Relaxed crystal structures

LaNi4Si (Cmmm), relaxed in LDA:
{"group": "Cmmm", "cell": {"a": 5.116, "b": 8.069, "c": 3.907}, "sites": [["La", "2a", 0, 0, 0], ["Ni", "4f", 0.25, 0.25, 0.5], ["Ni", "4i", 0, 0.34, 0], ["Si", "2c", 0.5, 0, 0.5]]}
